Relaxed structures: Im-3m W(110) on P4/mcc TaTe4(110)

18 cells of W(110) on 2 of TaTe4(110), with [001] along [1-10]; the film is strained by +2.5% and −2.2% in the plane and +0.1% along its normal. The learned potential PET-MAD placed the film on the substrate, for up to three pairs of terminations. DFT then relaxed up to 6 Å on each side of the interface, with the rest of the substrate held and the rest of the film rigid, and the same atoms of each slab alone.

The interface (Ta12Te48W108), relaxed in r2SCAN+rVV10:
168
Lattice="0 9.2654 0 -13.7314 0 0 0 0 40.32" pbc="T T F"
Te -10.298 0.589 6.892
Te -3.433 0.589 6.892
Te -6.868 8.676 6.899
Te -0.003 8.676 6.899
Te -6.865 1.976 7.874
Te 0.001 1.976 7.874
Te -10.302 7.295 7.879
Te -3.436 7.295 7.879
Ta -8.579 -0.001 9.116
Ta -1.713 -0.001 9.116
Ta -12.013 9.264 9.116
Ta -5.147 9.264 9.116
Te -10.299 2.22 9.806
Te -3.433 2.22 9.806
Te -6.865 7.04 9.811
Te 0.001 7.04 9.811
Te -6.869 0.847 11.284
Te -0.003 0.847 11.284
Te -10.3 5.53 11.348
Te -3.434 5.53 11.348
Te -10.3 8.413 11.285
Te -3.434 8.413 11.285
Te -6.868 3.736 11.35
Te -0.002 3.736 11.35
Te -10.299 2.474 12.709
Te -3.433 2.474 12.709
Te -6.866 6.792 12.709
Te 0 6.792 12.709
Ta -12.015 4.633 13.554
Ta -8.582 4.633 13.554
Ta -5.149 4.633 13.554
Ta -1.716 4.633 13.554
Te -6.866 2.474 14.399
Te 0 2.474 14.399
Te -10.299 6.792 14.399
Te -3.433 6.792 14.399
Te -3.434 3.772 15.728
Te -10.299 3.878 15.746
Te -13.726 5.476 15.662
Te -6.872 5.477 15.661
Te -13.67 8.407 15.914
Te -6.937 8.407 15.914
Te -3.437 0.854 16.338
Te -10.303 1.012 16.256
Te -6.811 2.356 17.309
Te -0.063 2.355 17.309
Te -3.438 7.062 17.38
Te -10.303 7.342 17.43
Ta -12.316 0.108 18.108
Ta -8.292 0.109 18.108
Ta -5.467 9.137 18.076
Ta -1.41 9.135 18.076
Te -6.7 7.083 19.847
Te -0.185 7.08 19.851
Te -10.305 1.275 20.082
Te -6.634 1.369 20.129
Te -0.246 1.369 20.129
Te -3.441 8.698 20.165
Te -3.44 2.982 20.267
Te -10.309 7.024 20.418
W -5.755 8.819 22.25
W -1.128 8.82 22.25
W -12.54 1.095 22.427
W -8.074 1.095 22.427
W -3.442 1.126 22.402
W -5.698 2.706 22.369
W -1.185 2.706 22.37
W -5.747 5.767 22.417
W -1.137 5.767 22.417
W -12.541 7.251 22.351
W -8.073 7.25 22.35
W -10.307 8.826 22.413
W -10.307 2.659 22.483
W -12.615 4.184 22.495
W -8 4.185 22.495
W -3.442 4.32 22.5
W -3.442 7.277 22.46
W -10.307 5.62 22.577
W -5.727 1.113 24.546
W -1.157 1.113 24.546
W -10.307 1.112 24.648
W -12.614 2.652 24.604
W -8 2.652 24.604
W -3.442 2.671 24.616
W -5.716 4.207 24.614
W -1.168 4.207 24.615
W -12.601 5.739 24.614
W -8.014 5.739 24.614
W -10.307 7.272 24.65
W -5.741 7.296 24.565
W -1.142 7.296 24.564
W -12.604 8.824 24.566
W -8.01 8.824 24.565
W -3.442 8.838 24.59
W -10.307 4.17 24.711
W -3.442 5.772 24.673
W -12.609 1.104 26.841
W -8.006 1.104 26.841
W -3.442 1.113 26.822
W -5.729 2.65 26.829
W -1.154 2.65 26.829
W -5.734 5.748 26.842
W -1.15 5.748 26.842
W -12.607 7.291 26.842
W -8.008 7.291 26.842
W -3.442 7.298 26.84
W -10.307 8.829 26.84
W -5.731 8.835 26.821
W -1.152 8.835 26.821
W -10.307 2.642 26.86
W -12.607 4.196 26.852
W -8.008 4.196 26.852
W -3.442 4.2 26.85
W -10.307 5.744 26.863
W -10.307 1.11 29.074
W -5.73 1.11 29.074
W -1.153 1.11 29.074
W -12.596 2.654 29.074
W -8.019 2.654 29.074
W -3.442 2.654 29.074
W -10.307 4.198 29.074
W -5.73 4.198 29.074
W -1.153 4.198 29.074
W -12.596 5.742 29.074
W -8.019 5.742 29.074
W -3.442 5.742 29.074
W -10.307 7.287 29.074
W -5.73 7.287 29.074
W -1.153 7.287 29.074
W -12.596 8.831 29.074
W -8.019 8.831 29.074
W -3.442 8.831 29.074
W -12.596 1.109 31.301
W -8.019 1.109 31.301
W -3.442 1.109 31.301
W -10.308 2.653 31.301
W -5.731 2.653 31.301
W -1.153 2.653 31.301
W -12.596 4.197 31.301
W -8.019 4.197 31.301
W -3.442 4.197 31.301
W -10.308 5.741 31.301
W -5.731 5.741 31.301
W -1.153 5.741 31.301
W -12.596 7.285 31.301
W -8.019 7.285 31.301
W -3.442 7.285 31.301
W -10.308 8.83 31.301
W -5.731 8.83 31.301
W -1.153 8.83 31.301
W -10.31 1.108 33.455
W -5.733 1.108 33.455
W -1.156 1.108 33.455
W -12.599 2.652 33.455
W -8.022 2.652 33.455
W -3.444 2.652 33.455
W -10.31 4.196 33.455
W -5.733 4.196 33.455
W -1.156 4.196 33.455
W -12.599 5.741 33.455
W -8.022 5.741 33.455
W -3.444 5.741 33.455
W -10.31 7.285 33.455
W -5.733 7.285 33.455
W -1.156 7.285 33.455
W -12.599 8.829 33.455
W -8.022 8.829 33.455
W -3.444 8.829 33.455

The strained slab of Im-3m W(110) alone (W108), relaxed in r2SCAN+rVV10:
108
Lattice="0 9.2654 0 -13.7314 0 0 0 0 25.6" pbc="T T F"
W -12.598 1.088 7.299
W -8.021 1.088 7.299
W -3.444 1.088 7.299
W -10.309 2.632 7.299
W -5.732 2.632 7.299
W -1.155 2.632 7.299
W -12.598 4.176 7.299
W -8.021 4.176 7.299
W -3.444 4.176 7.299
W -10.309 5.721 7.299
W -5.732 5.721 7.299
W -1.155 5.721 7.299
W -12.598 7.265 7.299
W -8.021 7.265 7.299
W -3.444 7.265 7.299
W -10.31 8.809 7.299
W -5.732 8.809 7.299
W -1.155 8.809 7.299
W -10.309 1.089 9.451
W -5.732 1.089 9.451
W -1.155 1.089 9.451
W -12.598 2.633 9.451
W -8.021 2.633 9.451
W -3.444 2.633 9.451
W -10.309 4.177 9.451
W -5.732 4.177 9.451
W -1.155 4.177 9.451
W -12.598 5.721 9.451
W -8.021 5.721 9.451
W -3.444 5.721 9.451
W -10.309 7.265 9.451
W -5.732 7.266 9.451
W -1.155 7.265 9.451
W -12.598 8.81 9.451
W -8.021 8.81 9.451
W -3.444 8.81 9.451
W -12.598 1.089 11.689
W -8.021 1.089 11.689
W -3.443 1.089 11.689
W -10.309 2.633 11.689
W -5.732 2.633 11.689
W -1.155 2.633 11.689
W -12.598 4.177 11.689
W -8.021 4.177 11.689
W -3.443 4.177 11.689
W -10.309 5.722 11.689
W -5.732 5.722 11.689
W -1.155 5.722 11.689
W -12.598 7.266 11.689
W -8.021 7.266 11.689
W -3.443 7.266 11.689
W -10.309 8.81 11.689
W -5.732 8.81 11.689
W -1.155 8.81 11.689
W -10.309 1.089 13.922
W -5.732 1.089 13.922
W -1.155 1.089 13.922
W -12.597 2.633 13.922
W -8.02 2.633 13.922
W -3.443 2.633 13.922
W -10.309 4.178 13.922
W -5.732 4.178 13.922
W -1.155 4.178 13.922
W -12.597 5.722 13.922
W -8.02 5.722 13.922
W -3.443 5.722 13.922
W -10.309 7.266 13.922
W -5.732 7.266 13.922
W -1.155 7.266 13.922
W -12.597 8.81 13.922
W -8.02 8.81 13.922
W -3.443 8.81 13.922
W -12.598 1.088 16.149
W -8.02 1.088 16.149
W -3.443 1.088 16.149
W -10.309 2.632 16.149
W -5.732 2.632 16.149
W -1.155 2.632 16.149
W -12.598 4.176 16.149
W -8.02 4.176 16.149
W -3.443 4.176 16.149
W -10.309 5.721 16.149
W -5.732 5.721 16.149
W -1.155 5.721 16.149
W -12.598 7.265 16.149
W -8.02 7.265 16.149
W -3.443 7.265 16.149
W -10.309 8.809 16.149
W -5.732 8.809 16.149
W -1.155 8.809 16.149
W -10.312 1.087 18.302
W -5.734 1.087 18.302
W -1.157 1.087 18.302
W -12.6 2.631 18.302
W -8.023 2.631 18.302
W -3.446 2.631 18.302
W -10.312 4.176 18.302
W -5.734 4.176 18.302
W -1.157 4.176 18.302
W -12.6 5.72 18.302
W -8.023 5.72 18.302
W -3.446 5.72 18.302
W -10.312 7.264 18.302
W -5.734 7.264 18.302
W -1.157 7.264 18.302
W -12.6 8.808 18.302
W -8.023 8.808 18.302
W -3.446 8.808 18.302
